Relaxed surfaces of TiSnCo (F-43m)

Miller indices refer to the conventional cell with roughly a = 5.9 Å. A slab's termination, or an adsorbate's site, needn't be the most stable one. Unless it was free, the lattice is the bulk crystal's, which may come from another functional.

A (100) slab (8 Co, 8 Sn and 8 Ti atoms, net moment 2.8 μB), relaxed in r2SCAN:
24
Lattice="5.9381 0 0 0 5.9381 0 0 0 26.5546" pbc="T T F"
Co 4.454 1.485 7.563
Sn 0.194 3.163 8.795
Sn 2.775 5.745 8.795
Ti 5.699 0.239 9.05
Ti 3.208 2.73 9.05
Co 1.485 1.485 10.248
Co 4.454 4.454 10.248
Ti 2.981 0.012 11.773
Ti 5.926 2.957 11.773
Sn 2.955 2.984 11.851
Sn 0.014 5.924 11.851
Co 4.454 1.485 13.267
Co 1.485 4.454 13.288
Sn 2.984 0.014 14.704
Sn 5.924 2.955 14.704
Ti 2.957 2.981 14.781
Ti 0.012 5.926 14.781
Co 1.485 1.485 16.306
Co 4.454 4.454 16.306
Ti 0.239 3.208 17.505
Ti 2.73 5.699 17.505
Sn 5.745 0.194 17.76
Sn 3.163 2.775 17.76
Co 1.485 4.454 18.992

A (100) slab (4 Co, 4 Sn and 4 Ti atoms, net moment 0.4 μB), relaxed in r2SCAN with the first 6 atoms held:
12
Lattice="4.1989 0 0 0 4.1989 0 0 0 25.0996" pbc="T T F"
Co 0 2.099 10.314
Sn 0 0 11.822
Ti 2.099 2.099 11.753
Co 2.099 0 13.277
Sn 2.099 2.099 14.732
Ti 0 0 14.802
Co 2.099 0 7.45
Sn 2.099 2.099 8.828
Ti 0 0 8.91
Co 0 2.099 16.339
Ti 2.099 2.099 17.587
Sn 0 0 17.799

A (111) slab (6 Co, 6 Sn and 6 Ti atoms, net moment 2.5 μB), relaxed in r2SCAN with the first 6 atoms held:
18
Lattice="4.1989 0 0 0 7.2639 0 0 0 23.3058" pbc="T T F"
Ti 0 2.444 10.825
Ti 2.099 6.007 10.776
Co 2.099 3.619 11.657
Co 0 7.251 11.657
Sn 2.099 1.174 12.498
Sn 0 4.85 12.529
Ti 2.099 1.196 7.586
Ti 0 4.822 7.61
Co 0 2.407 8.23
Co 2.099 6.035 8.232
Sn 2.099 3.601 9.103
Sn 0 7.261 9.116
Ti 0 0.003 14.174
Ti 2.099 3.598 14.16
Co 2.099 1.187 15.1
Co 0 4.814 15.097
Sn 0 2.407 15.784
Sn 2.099 6.034 15.761

A (331) slab (32 Co, 32 Sn and 32 Ti atoms, net moment 1 μB), relaxed in r2SCAN with the first 32 atoms held:
96
Lattice="8.3978 0 0 0 18.2709 0 0 0 25.6097" pbc="T T F"
Co 2.099 5.281 11.102
Co 6.298 5.281 11.102
Co 0 14.416 11.102
Co 4.199 14.416 11.102
Sn 0 6.749 11.449
Sn 4.199 6.749 11.449
Sn 2.099 15.832 11.437
Sn 6.298 15.832 11.437
Ti 2.099 0.431 12.114
Ti 6.298 0.431 12.114
Ti 0 9.649 12.134
Ti 4.199 9.649 12.134
Co 0 1.914 12.464
Co 4.199 1.914 12.464
Co 2.099 11.05 12.464
Co 6.298 11.05 12.464
Sn 2.099 3.33 12.799
Sn 6.298 3.33 12.799
Sn 0 12.518 12.811
Sn 4.199 12.518 12.811
Ti 2.099 6.199 13.476
Ti 6.298 6.199 13.476
Ti 0 15.417 13.496
Ti 4.199 15.417 13.496
Co 0 7.683 13.826
Co 4.199 7.683 13.826
Co 2.099 16.818 13.826
Co 6.298 16.818 13.826
Sn 0 0.016 14.173
Sn 4.199 0.016 14.173
Sn 2.099 9.099 14.161
Sn 6.298 9.099 14.161
Sn 2.099 16.307 7.492
Sn 6.298 16.307 7.492
Ti 2.099 1.236 8.147
Ti 6.298 1.236 8.147
Co 0 2.82 8.331
Co 4.199 2.82 8.331
Sn 0 13.984 8.46
Sn 4.199 13.984 8.46
Co 2.099 12.332 8.712
Co 6.298 12.332 8.712
Sn 2.099 4.197 8.756
Sn 6.298 4.197 8.756
Ti 2.099 7.095 9.577
Ti 6.298 7.095 9.577
Co 2.099 17.76 9.631
Co 6.298 17.76 9.631
Ti 0 16.509 9.701
Ti 4.199 16.509 9.701
Co 0 8.633 9.812
Co 4.199 8.633 9.812
Sn 2.099 9.94 9.945
Sn 6.298 9.94 9.945
Ti 0 11.671 10.031
Ti 4.199 11.671 10.031
Sn 0 1.013 10.136
Sn 4.199 1.013 10.136
Ti 0 3.855 10.855
Ti 4.199 3.855 10.855
Ti 2.099 13.156 10.904
Ti 6.298 13.156 10.904
Ti 0 2.923 14.763
Ti 4.199 2.923 14.763
Ti 2.099 11.959 14.923
Ti 6.298 11.959 14.923
Co 2.099 4.38 15.211
Co 6.298 4.38 15.211
Co 0 13.303 15.268
Co 4.199 13.303 15.268
Sn 2.099 14.813 15.422
Sn 6.298 14.813 15.422
Sn 0 5.681 15.645
Sn 4.199 5.681 15.645
Ti 0 9.456 15.814
Ti 4.199 9.456 15.814
Ti 2.099 7.354 16.233
Ti 6.298 7.354 16.233
Ti 2.099 17.63 16.166
Ti 6.298 17.63 16.166
Co 0 0.906 16.588
Co 4.199 0.906 16.588
Sn 2.099 2.291 16.65
Sn 6.298 2.291 16.65
Co 2.099 9.783 16.967
Co 6.298 9.783 16.967
Ti 0 14.437 17.331
Ti 4.199 14.437 17.331
Sn 0 11.684 17.373
Sn 4.199 11.684 17.373
Co 0 8.03 17.522
Co 4.199 8.03 17.522
Co 2.099 15.814 17.85
Co 6.298 15.814 17.85
Sn 0 17.229 18.181
Sn 4.199 17.229 18.181

A (110) slab (6 Co, 6 Sn and 6 Ti atoms, net moment 0.3 μB), relaxed in r2SCAN with the first 6 atoms held:
18
Lattice="4.1989 0 0 0 5.9273 0 0 0 25.1973" pbc="T T F"
Ti 0 0.042 11.549
Co 2.099 1.482 11.549
Sn 0 2.99 11.549
Ti 2.099 2.921 13.648
Co 0 4.445 13.648
Sn 2.099 5.9 13.648
Co 2.099 1.391 7.374
Sn 0 2.845 7.35
Ti 0 5.857 7.585
Co 0 4.398 9.357
Ti 2.099 2.869 9.48
Sn 2.099 5.844 9.545
Sn 0 2.891 15.656
Ti 0 5.849 15.724
Co 2.099 1.429 15.831
Ti 2.099 2.881 17.617
Co 0 4.35 17.824
Sn 2.099 5.795 17.842

A (210) slab (32 Co, 32 Sn and 32 Ti atoms, net moment 4.4 μB), relaxed in r2SCAN:
96
Lattice="11.8763 0 0 5.9381 13.2587 0 0 0 25.3186" pbc="T T F"
Co 8.135 1.288 7.56
Sn 3.268 4.489 7.641
Co 2.402 1.955 7.873
Sn 8.833 3.769 8.184
Ti 5.94 4.002 8.193
Sn 10.986 10.248 8.343
Sn 5.189 10.303 8.292
Co 15.913 12.596 8.419
Ti 7.893 11.924 8.503
Ti 13.36 12.14 8.538
Co 7.514 5.862 8.787
Co 13.459 6.002 8.858
Co 10.302 12.54 8.874
Sn 11.966 1.102 9.05
Sn 6.011 1.306 9.228
Sn 8.884 8.097 9.343
Sn 14.863 8.206 9.356
Ti 9.089 1.252 9.641
Ti 6.001 7.892 9.574
Ti 11.942 7.945 9.607
Ti 1.529 3.408 9.665
Ti 3.214 1.071 9.794
Co 4.317 3.329 9.785
Co 7.223 10.097 9.884
Co 13.132 10.074 9.902
Co 10.597 3.205 9.98
Sn 5.886 5.241 10.736
Ti 8.828 5.36 10.687
Sn 11.732 5.351 10.708
Ti 2.982 5.54 10.675
Ti 5.851 11.973 10.747
Ti 11.735 12.018 10.818
Sn 14.806 11.829 10.852
Sn 8.838 11.777 11.005
Co 1.456 0.654 11.325
Co 7.401 0.675 11.342
Co 4.49 7.361 11.328
Co 10.369 7.386 11.347
Ti 11.854 2.532 11.973
Ti 5.98 2.587 12.004
Sn 3.011 2.724 12.047
Sn 8.921 2.718 12.02
Sn 5.948 9.348 12.044
Ti 8.921 9.196 12.146
Ti 14.85 9.234 12.108
Sn 11.866 9.395 12.074
Co 13.376 4.676 12.515
Co 7.419 4.642 12.654
Co 10.404 11.323 12.84
Co 16.326 11.288 12.774
Sn 2.961 6.613 13.329
Sn 8.907 6.582 13.337
Ti 5.948 6.716 13.266
Ti 11.879 6.793 13.266
Sn 5.974 13.201 13.325
Sn 5.974 0.012 13.388
Ti 8.893 0.14 13.36
Ti 3.026 0.123 13.467
Co 4.441 2.044 14.057
Co 10.356 2.032 14.063
Co 7.452 8.583 14.066
Co 13.341 8.601 14.056
Sn 11.805 4.192 14.357
Ti 2.823 3.982 14.586
Ti 8.831 3.963 14.626
Sn 5.901 4.144 14.57
Sn 14.722 10.633 14.648
Ti 5.94 10.419 14.697
Ti 11.809 10.621 14.734
Sn 8.844 10.7 14.702
Co 13.576 12.764 15.427
Ti 12.151 1.634 15.546
Co 4.207 5.905 15.497
Co 10.197 5.862 15.499
Co 7.293 12.649 15.596
Ti 16.384 12.569 15.713
Ti 6.111 1.454 15.775
Ti 8.969 8.044 15.815
Ti 14.898 8.045 15.796
Sn 5.945 7.763 16.028
Sn 11.853 7.874 16.061
Sn 3.045 1.432 16.188
Sn 8.999 1.6 16.353
Co 13.255 3.439 16.502
Co 4.567 9.993 16.504
Co 10.48 10.102 16.649
Ti 4.459 3.849 16.877
Ti 10.864 4.01 16.865
Co 6.988 3.353 17.017
Sn 13.941 5.727 17.05
Sn 8.152 5.638 17.081
Ti 8.925 12.002 17.215
Sn 11.814 12.199 17.236
Co 11.355 0.771 17.481
Sn 6.252 11.478 17.738
Co 5.162 1.423 17.857
